Relaxed structures: Fm-3m Ni(111) on Imm2 Cu2GeTe3(101)

9 cells of Ni(111) on 1 of Cu2GeTe3(101), with [1-10] along [11-1]; the film is strained by −1.1% and −1.2% in the plane and +1.3% along its normal. The learned potential PET-MAD placed the film on the substrate, for up to three pairs of terminations. DFT then relaxed up to 6 Å on each side of the interface, with the rest of the substrate held and the rest of the film rigid, and the same atoms of each slab alone.

The interface (Cu8Ge4Ni54Te12), relaxed in r2SCAN+rVV10:
78
Lattice="7.2717 0 0 3.63 6.3009 0 0 0 38.4" pbc="T T F"
Te 3.593 2.085 7.44
Te 7.313 4.241 7.434
Te 7.251 0.052 7.46
Cu 4.845 0.038 8.34
Cu 8.465 2.137 8.335
Ge 4.849 4.207 8.251
Te 1.265 2.162 10.896
Te 8.396 6.283 10.9
Te 4.787 4.301 10.988
Ge 6.072 2.075 11.73
Cu 2.389 0.084 11.816
Cu 9.637 4.272 11.816
Te 2.414 0.051 14.356
Te 6.018 2.173 14.407
Te 9.647 4.233 14.355
Cu 3.576 2.151 15.141
Cu 7.25 4.276 15.15
Ge 7.267 0.007 15.439
Te 3.607 2.024 17.703
Te 7.356 4.197 17.696
Te 7.241 0.049 18.574
Cu 1.332 2.268 18.812
Cu 8.269 6.289 18.811
Ge 5.004 3.956 18.933
Ni 2.442 1.387 20.827
Ni 4.832 1.393 20.834
Ni 7.286 1.412 20.821
Ni 4.843 5.58 20.808
Ni 9.659 5.595 20.813
Ni 3.611 3.475 20.855
Ni 6.072 3.467 20.907
Ni 8.475 3.515 20.882
Ni 7.249 5.581 20.894
Ni 1.215 0.683 22.843
Ni 6.061 0.695 22.84
Ni 3.636 0.686 22.854
Ni 2.418 2.787 22.856
Ni 4.839 2.79 22.874
Ni 7.273 2.781 22.869
Ni 3.625 4.887 22.853
Ni 6.04 4.888 22.877
Ni 8.482 4.897 22.868
Ni 1.206 2.082 24.876
Ni 3.627 2.084 24.864
Ni 6.055 2.085 24.868
Ni 2.413 4.186 24.868
Ni 4.837 4.189 24.88
Ni 7.263 4.185 24.875
Ni 3.626 6.288 24.858
Ni 6.051 6.29 24.871
Ni 8.476 6.29 24.875
Ni 2.415 1.384 26.885
Ni 4.839 1.384 26.885
Ni 7.263 1.384 26.885
Ni 3.625 3.484 26.885
Ni 6.049 3.484 26.885
Ni 8.473 3.484 26.885
Ni 4.835 5.584 26.885
Ni 7.259 5.584 26.885
Ni 9.683 5.584 26.885
Ni 1.204 0.684 28.913
Ni 3.627 0.684 28.913
Ni 6.051 0.684 28.913
Ni 2.414 2.784 28.913
Ni 4.838 2.784 28.913
Ni 7.261 2.784 28.913
Ni 3.624 4.884 28.913
Ni 6.048 4.884 28.913
Ni 8.471 4.884 28.913
Ni 1.202 2.084 30.941
Ni 3.626 2.084 30.941
Ni 6.05 2.084 30.941
Ni 2.412 4.184 30.941
Ni 4.836 4.184 30.941
Ni 7.26 4.184 30.941
Ni 3.622 6.284 30.941
Ni 6.046 6.284 30.941
Ni 8.47 6.284 30.941

The strained slab of Fm-3m Ni(111) alone (Ni54), relaxed in r2SCAN+rVV10:
54
Lattice="7.2717 0 0 3.63 6.3009 0 0 0 24" pbc="T T F"
Ni 2.418 1.385 6.979
Ni 4.841 1.385 6.979
Ni 7.265 1.385 6.979
Ni 3.627 3.486 6.979
Ni 6.051 3.486 6.979
Ni 8.475 3.486 6.979
Ni 4.838 5.586 6.979
Ni 7.261 5.586 6.979
Ni 9.685 5.586 6.979
Ni 1.208 0.686 8.976
Ni 3.632 0.686 8.976
Ni 6.056 0.686 8.976
Ni 2.418 2.787 8.976
Ni 4.842 2.787 8.976
Ni 7.266 2.787 8.976
Ni 3.628 4.887 8.976
Ni 6.052 4.887 8.976
Ni 8.476 4.887 8.976
Ni 1.206 2.086 10.992
Ni 3.63 2.086 10.992
Ni 6.054 2.086 10.992
Ni 2.416 4.186 10.992
Ni 4.84 4.186 10.992
Ni 7.264 4.186 10.992
Ni 3.626 6.287 10.992
Ni 6.05 6.287 10.992
Ni 8.474 6.287 10.992
Ni 2.421 1.387 13.014
Ni 4.845 1.387 13.014
Ni 7.269 1.387 13.014
Ni 3.631 3.487 13.014
Ni 6.055 3.487 13.014
Ni 8.479 3.487 13.014
Ni 4.841 5.588 13.014
Ni 7.265 5.588 13.014
Ni 9.689 5.588 13.014
Ni 1.21 0.687 15.042
Ni 3.634 0.687 15.042
Ni 6.058 0.687 15.042
Ni 2.42 2.787 15.042
Ni 4.844 2.787 15.042
Ni 7.268 2.787 15.042
Ni 3.63 4.888 15.042
Ni 6.054 4.888 15.042
Ni 8.477 4.888 15.042
Ni 1.208 2.087 17.071
Ni 3.632 2.087 17.071
Ni 6.056 2.087 17.071
Ni 2.418 4.188 17.071
Ni 4.842 4.188 17.071
Ni 7.266 4.188 17.071
Ni 3.628 6.288 17.071
Ni 6.052 6.288 17.071
Ni 8.476 6.288 17.071
